Relaxed structures: F-43m AgI(110) on Fd-3m Si(110)

3 cells of AgI(110) on 4 of Si(110), with [1-1-2] along [1-10]; the film is strained by −3.7% and −3.7% in the plane and +5.1% along its normal. The learned potential PET-MAD placed the film on the substrate, for up to three pairs of terminations. DFT then relaxed up to 6 Å on each side of the interface, with the rest of the substrate held and the rest of the film rigid, and the same atoms of each slab alone.

The interface (24 Ag, 8 H, 24 I and 96 Si atoms), relaxed in r2SCAN+rVV10:
152
Lattice="7.6806 0 0 0 10.862 0 0 0 56" pbc="T T F"
H 0.008 2.223 7.328
H 3.848 2.223 7.328
H 1.932 4.58 7.328
H 5.772 4.58 7.328
H 0.008 7.654 7.328
H 3.848 7.654 7.328
H 1.932 10.011 7.328
H 5.772 10.011 7.328
Si 1.927 0.02 8.544
Si 5.768 0.02 8.544
Si 0.008 1.355 8.545
Si 3.849 1.355 8.545
Si 1.927 5.451 8.544
Si 5.768 5.451 8.544
Si 0.008 6.786 8.545
Si 3.849 6.786 8.545
Si 0.006 2.723 10.444
Si 3.846 2.723 10.444
Si 1.927 4.077 10.443
Si 5.767 4.077 10.443
Si 0.006 8.154 10.444
Si 3.846 8.154 10.444
Si 1.927 9.508 10.443
Si 5.767 9.508 10.443
Si 1.922 0.004 12.358
Si 5.763 0.004 12.358
Si 0.004 1.359 12.357
Si 3.844 1.359 12.357
Si 1.922 5.435 12.358
Si 5.763 5.435 12.358
Si 0.004 6.79 12.357
Si 3.844 6.79 12.357
Si 0 2.716 14.271
Si 3.84 2.716 14.271
Si 1.92 4.073 14.271
Si 5.76 4.073 14.271
Si 0 8.146 14.271
Si 3.84 8.146 14.271
Si 1.92 9.504 14.271
Si 5.76 9.504 14.271
Si 1.92 0 16.191
Si 5.76 0 16.191
Si 0 1.358 16.191
Si 3.84 1.358 16.191
Si 1.92 5.431 16.191
Si 5.76 5.431 16.191
Si 0 6.789 16.191
Si 3.84 6.789 16.191
Si 0 2.716 18.112
Si 3.84 2.716 18.112
Si 1.92 4.073 18.112
Si 5.76 4.073 18.112
Si 0 8.146 18.112
Si 3.84 8.146 18.112
Si 1.92 9.504 18.112
Si 5.76 9.504 18.112
Si 1.92 0 20.032
Si 5.76 0 20.032
Si 0 1.358 20.032
Si 3.84 1.358 20.032
Si 1.92 5.431 20.032
Si 5.76 5.431 20.032
Si 0 6.789 20.032
Si 3.84 6.789 20.032
Si 0 2.716 21.952
Si 3.84 2.716 21.952
Si 1.92 4.073 21.952
Si 5.76 4.073 21.952
Si 0 8.146 21.952
Si 3.84 8.146 21.952
Si 1.92 9.504 21.952
Si 5.76 9.504 21.952
Si 1.92 0 23.872
Si 5.76 0 23.872
Si 0 1.358 23.872
Si 3.84 1.358 23.872
Si 1.92 5.431 23.872
Si 5.76 5.431 23.872
Si 0 6.789 23.872
Si 3.84 6.789 23.872
Si 3.841 2.7 25.782
Si 7.679 2.677 25.829
Si 1.913 4.045 25.776
Si 5.771 4.049 25.773
Si 3.825 8.178 25.765
Si 7.662 8.154 25.798
Si 1.893 9.522 25.815
Si 5.749 9.535 25.841
Si 3.856 6.794 27.628
Si 1.947 5.439 27.662
Si 5.713 5.367 27.694
Si 7.661 6.716 27.691
Si 5.703 0.062 27.794
Si 3.783 1.433 27.756
Si 7.663 1.357 27.823
Si 1.91 10.84 27.773
Si 0.166 8.36 29.335
Si 1.959 4.025 29.53
Si 5.72 9.297 29.527
Si 7.537 2.989 29.557
Si 3.918 7.849 29.693
Si 2.197 9.462 29.719
Si 3.814 2.605 29.791
Si 5.563 4.224 29.75
Ag 3.091 0.638 31.129
Ag 4.877 6.096 31.205
I 1.725 5.588 31.582
I 0.039 1.907 31.909
Ag 1.12 9.667 31.904
I 5.627 9.81 32.101
Ag 3.272 9.998 33.841
Ag 5.962 2.942 33.94
Ag 0.87 4.175 33.938
I 5.876 5.718 33.894
I 3.353 1.963 33.959
I 0.966 8.515 34.379
I 7.046 1.785 36.33
Ag 2.058 2.598 36.332
I 1.926 5.406 36.33
Ag 4.618 6.218 36.332
I 4.486 9.027 36.33
Ag 7.179 9.839 36.332
I 3.206 1.785 38.75
Ag 5.898 2.598 38.752
I 5.766 5.406 38.75
Ag 0.778 6.218 38.752
I 0.646 9.027 38.75
Ag 3.338 9.839 38.752
I 7.046 1.785 41.17
Ag 2.058 2.598 41.171
I 1.926 5.406 41.17
Ag 4.618 6.218 41.171
I 4.486 9.027 41.17
Ag 7.179 9.839 41.171
I 3.206 1.785 43.589
Ag 5.898 2.598 43.591
I 5.766 5.406 43.589
Ag 0.778 6.218 43.591
I 0.646 9.027 43.589
Ag 3.338 9.839 43.591
I 7.127 1.738 45.942
I 2.006 5.359 45.942
I 4.567 8.979 45.942
Ag 2.252 2.468 46.161
Ag 4.812 6.089 46.161
Ag 7.372 9.71 46.161
Ag 5.09 3.174 47.229
Ag 7.651 6.794 47.229
Ag 2.53 10.415 47.229
I 3.131 1.844 48.711
I 5.691 5.465 48.711
I 0.57 9.086 48.711

The strained slab of F-43m AgI(110) alone (24 Ag and 24 I atoms), relaxed in r2SCAN+rVV10:
48
Lattice="7.6806 0 0 0 10.862 0 0 0 30.72" pbc="T T F"
I 6.947 1.83 6.635
I 1.826 5.452 6.635
I 4.387 9.072 6.636
Ag 1.213 3.169 8.115
Ag 3.773 6.789 8.115
Ag 6.331 10.412 8.119
Ag 6.061 2.463 9.163
Ag 0.94 6.084 9.164
Ag 3.5 9.704 9.163
I 3.245 1.738 9.382
I 5.805 5.358 9.382
I 0.684 8.98 9.382
I 7.002 1.786 11.73
Ag 2.014 2.598 11.732
I 1.881 5.407 11.73
Ag 4.574 6.219 11.732
I 4.441 9.027 11.73
Ag 7.134 9.84 11.732
I 3.161 1.786 14.15
I 5.721 5.407 14.15
I 0.601 9.027 14.15
Ag 5.854 2.598 14.151
Ag 0.733 6.219 14.151
Ag 3.294 9.84 14.151
I 7.002 1.786 16.57
Ag 2.014 2.598 16.571
I 1.881 5.407 16.57
Ag 4.574 6.219 16.571
I 4.441 9.027 16.57
Ag 7.134 9.84 16.571
I 3.161 1.786 18.989
Ag 5.854 2.598 18.991
I 5.721 5.407 18.989
Ag 0.733 6.219 18.991
I 0.601 9.027 18.989
Ag 3.294 9.84 18.991
I 7.082 1.738 21.342
I 1.962 5.359 21.342
I 4.522 8.98 21.342
Ag 2.207 2.469 21.561
Ag 4.768 6.09 21.561
Ag 7.328 9.71 21.561
Ag 5.046 3.174 22.629
Ag 7.606 6.795 22.629
Ag 2.486 10.415 22.629
I 3.086 1.845 24.111
I 5.646 5.465 24.111
I 0.526 9.086 24.111
